Relaxed structures from a DFT study of SiF4 adsorbed on W(110)

They can include metastable forms and reference structures, such as a clean host or a free molecule. Learned potentials proposed many of the starting structures, and made any amorphous part.

A slab (F4SiW64), relaxed in rev-vdW-DF2 with the first 32 atoms held:
69
Lattice="10.9878 0 0 -3.6626 10.3594 0 0 0 25" pbc="T T F"
W 0 0 6
W 2.747 0 6
W 5.494 0 6
W 8.241 0 6
W -0.916 2.59 6
W 1.831 2.59 6
W 4.578 2.59 6
W 7.325 2.59 6
W -1.831 5.18 6
W 0.916 5.18 6
W 3.663 5.18 6
W 6.41 5.18 6
W -2.747 7.769 6
W 0 7.769 6
W 2.747 7.769 6
W 5.494 7.769 6
W 0.916 1.295 8.243
W 3.663 1.295 8.243
W 6.41 1.295 8.243
W 9.156 1.295 8.243
W 0 3.885 8.243
W 2.747 3.885 8.243
W 5.494 3.885 8.243
W 8.241 3.885 8.243
W -0.916 6.475 8.243
W 1.831 6.475 8.243
W 4.578 6.475 8.243
W 7.325 6.475 8.243
W -1.831 9.064 8.243
W 0.916 9.064 8.243
W 3.663 9.064 8.243
W 6.41 9.064 8.243
W 0.001 -0.001 10.488
W 2.747 0 10.489
W 5.494 0 10.489
W 8.241 0 10.489
W -0.916 2.589 10.489
W 1.831 2.59 10.489
W 4.578 2.59 10.489
W 7.325 2.59 10.491
W -1.832 5.179 10.489
W 0.915 5.179 10.489
W 3.662 5.18 10.489
W 6.409 5.18 10.489
W -2.747 7.769 10.489
W 0 7.769 10.49
W 2.747 7.77 10.489
W 5.494 7.769 10.489
W 0.917 1.295 12.655
W 3.662 1.295 12.656
W 6.408 1.294 12.659
W 9.158 1.294 12.656
W 0.002 3.885 12.656
W 2.747 3.885 12.657
W 5.492 3.886 12.653
W 8.241 3.886 12.659
W -0.916 6.475 12.657
W 1.831 6.475 12.658
W 4.578 6.474 12.657
W 7.325 6.475 12.656
W -1.832 9.064 12.657
W 0.915 9.064 12.657
W 3.663 9.062 12.655
W 6.41 9.062 12.655
F 9.11 1.307 16.005
F 6.538 1.533 16.061
F 8.024 3.649 16.084
Si 7.899 2.151 16.562
F 7.93 2.111 18.135

A slab (F4SiW64), relaxed in rev-vdW-DF2 with the first 32 atoms held:
69
Lattice="10.9878 0 0 -3.6626 10.3594 0 0 0 25" pbc="T T F"
W 0 0 6
W 2.747 0 6
W 5.494 0 6
W 8.241 0 6
W -0.916 2.59 6
W 1.831 2.59 6
W 4.578 2.59 6
W 7.325 2.59 6
W -1.831 5.18 6
W 0.916 5.18 6
W 3.663 5.18 6
W 6.41 5.18 6
W -2.747 7.769 6
W 0 7.769 6
W 2.747 7.769 6
W 5.494 7.769 6
W 0.916 1.295 8.243
W 3.663 1.295 8.243
W 6.41 1.295 8.243
W 9.156 1.295 8.243
W 0 3.885 8.243
W 2.747 3.885 8.243
W 5.494 3.885 8.243
W 8.241 3.885 8.243
W -0.916 6.475 8.243
W 1.831 6.475 8.243
W 4.578 6.475 8.243
W 7.325 6.475 8.243
W -1.831 9.064 8.243
W 0.916 9.064 8.243
W 3.663 9.064 8.243
W 6.41 9.064 8.243
W 0 0 10.489
W 2.746 0 10.488
W 5.494 -0.001 10.489
W 8.241 -0.001 10.489
W -0.916 2.59 10.49
W 1.831 2.59 10.489
W 4.578 2.59 10.489
W 7.325 2.59 10.489
W -1.831 5.18 10.489
W 0.916 5.18 10.489
W 3.663 5.179 10.489
W 6.41 5.179 10.489
W -2.747 7.769 10.489
W 0 7.77 10.489
W 2.747 7.77 10.491
W 5.494 7.769 10.489
W 0.916 1.295 12.657
W 3.662 1.296 12.655
W 6.41 1.297 12.656
W 9.157 1.295 12.657
W 0 3.884 12.657
W 2.747 3.884 12.656
W 5.494 3.885 12.657
W 8.241 3.885 12.658
W -0.917 6.474 12.655
W 1.831 6.473 12.659
W 4.581 6.473 12.653
W 7.325 6.474 12.657
W -1.833 9.064 12.655
W 0.915 9.065 12.657
W 3.664 9.065 12.659
W 6.41 9.064 12.656
F 2.028 6.676 16.049
F 0.96 9.026 15.987
F 3.53 8.78 16.061
Si 2.16 8.167 16.543
F 2.116 8.189 18.116

A slab (F4SiW64), relaxed in rev-vdW-DF2 with the first 32 atoms held:
69
Lattice="10.9878 0 0 -3.6626 10.3594 0 0 0 25" pbc="T T F"
W 0 0 6
W 2.747 0 6
W 5.494 0 6
W 8.241 0 6
W -0.916 2.59 6
W 1.831 2.59 6
W 4.578 2.59 6
W 7.325 2.59 6
W -1.831 5.18 6
W 0.916 5.18 6
W 3.663 5.18 6
W 6.41 5.18 6
W -2.747 7.769 6
W 0 7.769 6
W 2.747 7.769 6
W 5.494 7.769 6
W 0.916 1.295 8.243
W 3.663 1.295 8.243
W 6.41 1.295 8.243
W 9.156 1.295 8.243
W 0 3.885 8.243
W 2.747 3.885 8.243
W 5.494 3.885 8.243
W 8.241 3.885 8.243
W -0.916 6.475 8.243
W 1.831 6.475 8.243
W 4.578 6.475 8.243
W 7.325 6.475 8.243
W -1.831 9.064 8.243
W 0.916 9.064 8.243
W 3.663 9.064 8.243
W 6.41 9.064 8.243
W 0 0 10.489
W 2.747 0 10.489
W 5.494 0 10.489
W 8.241 0 10.489
W -0.916 2.59 10.489
W 1.831 2.59 10.489
W 4.578 2.59 10.491
W 7.325 2.59 10.489
W -1.832 5.18 10.489
W 0.915 5.18 10.488
W 3.662 5.179 10.489
W 6.409 5.179 10.489
W -2.747 7.769 10.49
W 0 7.769 10.489
W 2.747 7.769 10.489
W 5.494 7.769 10.489
W 0.913 1.294 12.655
W 3.662 1.293 12.659
W 6.411 1.293 12.653
W 9.156 1.294 12.657
W -0.002 3.884 12.655
W 2.745 3.886 12.656
W 5.495 3.885 12.659
W 8.241 3.885 12.656
W -0.916 6.474 12.657
W 1.831 6.476 12.655
W 4.578 6.476 12.656
W 7.325 6.474 12.657
W -1.831 9.064 12.657
W 0.916 9.063 12.656
W 3.663 9.065 12.657
W 6.409 9.064 12.658
F 3.786 1.476 16.03
F 2.726 3.83 15.989
F 5.293 3.574 16.092
Si 3.916 2.959 16.549
F 3.851 2.958 18.12

A slab (F4SiW64), relaxed in rev-vdW-DF2 with the first 32 atoms held:
69
Lattice="10.9878 0 0 -3.6626 10.3594 0 0 0 25" pbc="T T F"
W 0 0 6
W 2.747 0 6
W 5.494 0 6
W 8.241 0 6
W -0.916 2.59 6
W 1.831 2.59 6
W 4.578 2.59 6
W 7.325 2.59 6
W -1.831 5.18 6
W 0.916 5.18 6
W 3.663 5.18 6
W 6.41 5.18 6
W -2.747 7.769 6
W 0 7.769 6
W 2.747 7.769 6
W 5.494 7.769 6
W 0.916 1.295 8.243
W 3.663 1.295 8.243
W 6.41 1.295 8.243
W 9.156 1.295 8.243
W 0 3.885 8.243
W 2.747 3.885 8.243
W 5.494 3.885 8.243
W 8.241 3.885 8.243
W -0.916 6.475 8.243
W 1.831 6.475 8.243
W 4.578 6.475 8.243
W 7.325 6.475 8.243
W -1.831 9.064 8.243
W 0.916 9.064 8.243
W 3.663 9.064 8.243
W 6.41 9.064 8.243
W 0.001 0 10.488
W 2.747 0 10.489
W 5.494 0 10.489
W 8.241 0 10.489
W -0.916 2.59 10.489
W 1.831 2.59 10.489
W 4.578 2.59 10.489
W 7.325 2.59 10.491
W -1.832 5.179 10.489
W 0.915 5.179 10.489
W 3.662 5.18 10.489
W 6.409 5.18 10.489
W -2.747 7.769 10.489
W 0 7.769 10.49
W 2.747 7.77 10.489
W 5.494 7.769 10.489
W 0.917 1.295 12.655
W 3.662 1.295 12.656
W 6.408 1.294 12.659
W 9.158 1.294 12.656
W 0.002 3.885 12.656
W 2.747 3.885 12.657
W 5.492 3.886 12.653
W 8.241 3.886 12.659
W -0.916 6.475 12.657
W 1.831 6.475 12.658
W 4.578 6.474 12.657
W 7.325 6.475 12.656
W -1.831 9.065 12.657
W 0.915 9.065 12.657
W 3.663 9.063 12.656
W 6.41 9.063 12.655
F 9.107 1.31 15.996
F 6.537 1.553 16.058
F 8.036 3.659 16.062
Si 7.904 2.166 16.55
F 7.94 2.137 18.123

A slab (F4SiW64), relaxed in rev-vdW-DF2 with the first 32 atoms held:
69
Lattice="10.9878 0 0 -3.6626 10.3594 0 0 0 25" pbc="T T F"
W 0 0 6
W 2.747 0 6
W 5.494 0 6
W 8.241 0 6
W -0.916 2.59 6
W 1.831 2.59 6
W 4.578 2.59 6
W 7.325 2.59 6
W -1.831 5.18 6
W 0.916 5.18 6
W 3.663 5.18 6
W 6.41 5.18 6
W -2.747 7.769 6
W 0 7.769 6
W 2.747 7.769 6
W 5.494 7.769 6
W 0.916 1.295 8.243
W 3.663 1.295 8.243
W 6.41 1.295 8.243
W 9.156 1.295 8.243
W 0 3.885 8.243
W 2.747 3.885 8.243
W 5.494 3.885 8.243
W 8.241 3.885 8.243
W -0.916 6.475 8.243
W 1.831 6.475 8.243
W 4.578 6.475 8.243
W 7.325 6.475 8.243
W -1.831 9.064 8.243
W 0.916 9.064 8.243
W 3.663 9.064 8.243
W 6.41 9.064 8.243
W 0 0 10.489
W 2.747 0 10.489
W 5.494 0 10.49
W 8.241 0 10.489
W -0.915 2.59 10.489
W 1.832 2.59 10.488
W 4.578 2.59 10.489
W 7.325 2.59 10.489
W -1.831 5.18 10.491
W 0.915 5.179 10.489
W 3.663 5.18 10.489
W 6.409 5.18 10.489
W -2.747 7.77 10.489
W 0 7.769 10.489
W 2.747 7.769 10.489
W 5.493 7.77 10.489
W 0.916 1.293 12.655
W 3.662 1.295 12.657
W 6.409 1.295 12.657
W 9.156 1.293 12.656
W 0.001 3.884 12.656
W 2.749 3.885 12.655
W 5.493 3.885 12.656
W 8.239 3.884 12.659
W -0.915 6.476 12.659
W 1.833 6.475 12.655
W 4.578 6.475 12.657
W 7.323 6.476 12.653
W -1.832 9.065 12.656
W 0.916 9.065 12.657
W 3.663 9.065 12.657
W 6.409 9.064 12.657
F -0.037 3.926 16.011
F 8.38 4.161 16.07
F -1.116 6.272 16.056
Si -1.243 4.783 16.558
F -1.208 4.769 18.13
